Relaxed structures from a DFT study of interstitial N in SiO2 (P3221)

They can include metastable forms, forms that only their symmetry keeps from distorting, and reference structures, such as a clean host or a free molecule. Many lattices were held, and may come from another functional. Learned potentials proposed many of the starting structures, and made any amorphous part.

A supercell with the defect (1 N, 96 O and 48 Si atoms, net moment 1 μB), relaxed in HSE06:
145
Lattice="-12.2981 4.2602 0 -2.4596 -12.7805 0 7.3788 4.2602 10.8321" pbc="T T T"
Si -6.105 -10.52 0
Si -6.091 -2.003 0.004
Si -1.168 -1.981 0.006
Si -8.556 2.243 0.001
O -11.54 -4.877 0.296
O -7.071 -6.029 0.647
O -2.175 -6.015 0.612
O -4.657 -10.276 0.66
N -12.075 -5.998 0.715
O -4.639 -1.759 0.654
O -9.52 -1.695 0.684
O -12.02 2.522 0.667
O -7.108 2.488 0.656
O -2.251 -11.18 1.141
O -9.524 -6.762 1.142
O -11.993 -2.392 1.109
O -4.619 -6.754 1.174
O -7.088 -2.52 1.163
O -2.18 -2.486 1.157
O -9.566 1.738 1.151
O -4.648 1.756 1.155
Si -3.669 -10.812 1.815
Si -6.076 -6.521 1.816
Si -1.151 -6.494 1.761
Si -8.533 -2.259 1.824
Si -3.636 -2.267 1.81
Si -11.012 1.993 1.809
Si -6.096 2.001 1.811
Si -10.934 -6.593 1.884
O -1.634 -7.899 2.388
O -4.143 -3.658 2.441
O -9.079 -3.641 2.446
O 0.755 -3.644 2.446
O -11.457 -7.993 2.466
O -6.588 -7.903 2.464
O -6.6 0.622 2.466
O -1.767 0.623 2.481
O -3.493 -9.672 2.936
O -1.12 -5.399 2.948
O -6.016 -5.402 2.976
O -8.433 -1.168 3.008
O -3.582 -1.173 2.994
O 1.384 -1.167 2.985
O -6.018 3.131 2.96
O -10.853 -5.499 3.058
Si -7.534 -8.523 3.615
Si -2.555 -8.523 3.558
Si -9.97 -4.278 3.628
Si -5.064 -4.273 3.615
Si -0.173 -4.274 3.604
Si -7.508 -0.013 3.637
Si -2.663 -0.026 3.648
Si -9.964 4.217 3.632
O -3.494 -7.391 4.21
O -10.96 -3.171 4.249
O 1.422 1.136 4.233
O -8.466 -7.374 4.254
O -5.98 -3.13 4.281
O -1.098 -3.141 4.274
O -8.445 1.12 4.291
O -3.602 1.098 4.312
O -1.608 -9.136 4.71
O 0.77 -4.917 4.742
O -9.007 -4.85 4.79
O -4.121 -4.907 4.76
O -6.557 -0.622 4.786
O -1.689 -0.641 4.775
O -9.051 3.611 4.811
O -4.156 3.618 4.775
Si -8.515 -6.251 5.414
Si -3.592 -6.292 5.385
Si 1.289 -6.293 5.391
Si -6.054 -2.006 5.434
Si -1.155 -2.012 5.425
Si -3.636 2.248 5.443
Si 1.341 2.268 5.382
Si -8.525 2.233 5.454
O -7.049 -6.024 6.032
O -9.535 -1.808 5.994
O 0.31 -1.768 6.046
O -2.165 2.496 6.046
O -2.151 -6.042 6.053
O -4.606 -1.762 6.088
O -7.081 2.483 6.116
O 2.784 2.501 6.052
O -4.605 -6.821 6.524
O 0.312 1.793 6.525
O 0.308 -6.76 6.583
O -7.075 -2.489 6.587
O -2.144 -2.496 6.602
O 2.759 -2.527 6.6
O -4.619 1.775 6.628
O -7.058 6.038 6.58
Si -6.048 -6.547 7.179
Si -1.149 -6.52 7.223
Si -8.55 -2.253 7.187
Si 1.3 -2.255 7.223
Si -1.136 2.008 7.191
Si 3.781 2.01 7.22
Si -3.591 -2.226 7.253
Si -6.07 2.005 7.28
O -1.612 0.61 7.825
O -4.152 4.876 7.827
O -1.655 -7.896 7.883
O 3.248 -7.877 7.877
O -4.105 -3.599 7.916
O 0.775 -3.628 7.875
O -6.576 0.626 7.939
O 3.259 0.634 7.873
O -5.944 -5.431 8.335
O 3.759 -5.343 8.295
O -1.094 -5.388 8.37
O -3.515 -1.078 8.38
O 1.373 -1.117 8.362
O -6 3.131 8.432
O -1.067 3.126 8.352
O 3.842 3.134 8.375
Si 2.307 -8.504 9.027
Si -5.058 -4.28 9.016
Si -0.164 -4.251 9.025
Si -7.6 0.002 9.017
Si 2.306 0.017 9.019
Si -2.555 0.053 9.018
Si -5.058 4.293 9.028
Si -0.148 4.26 9.024
O -6.064 -3.185 9.638
O -3.401 1.3 9.588
O 1.36 -7.372 9.668
O -1.096 -3.11 9.667
O 3.781 -3.106 9.661
O 1.37 1.158 9.658
O -5.996 5.438 9.663
O -1.092 5.402 9.658
O -1.596 -0.59 10.149
O -4.155 -4.888 10.204
O 0.76 -4.878 10.19
O -6.775 -0.718 10.2
O 3.218 -0.609 10.192
O 0.762 3.64 10.203
O -4.086 3.733 10.183
O 5.694 3.662 10.196
Si -6.23 -2.095 10.803
Si -1.143 -1.979 10.817
Si 3.739 -1.992 10.828
Si -3.568 2.34 10.808
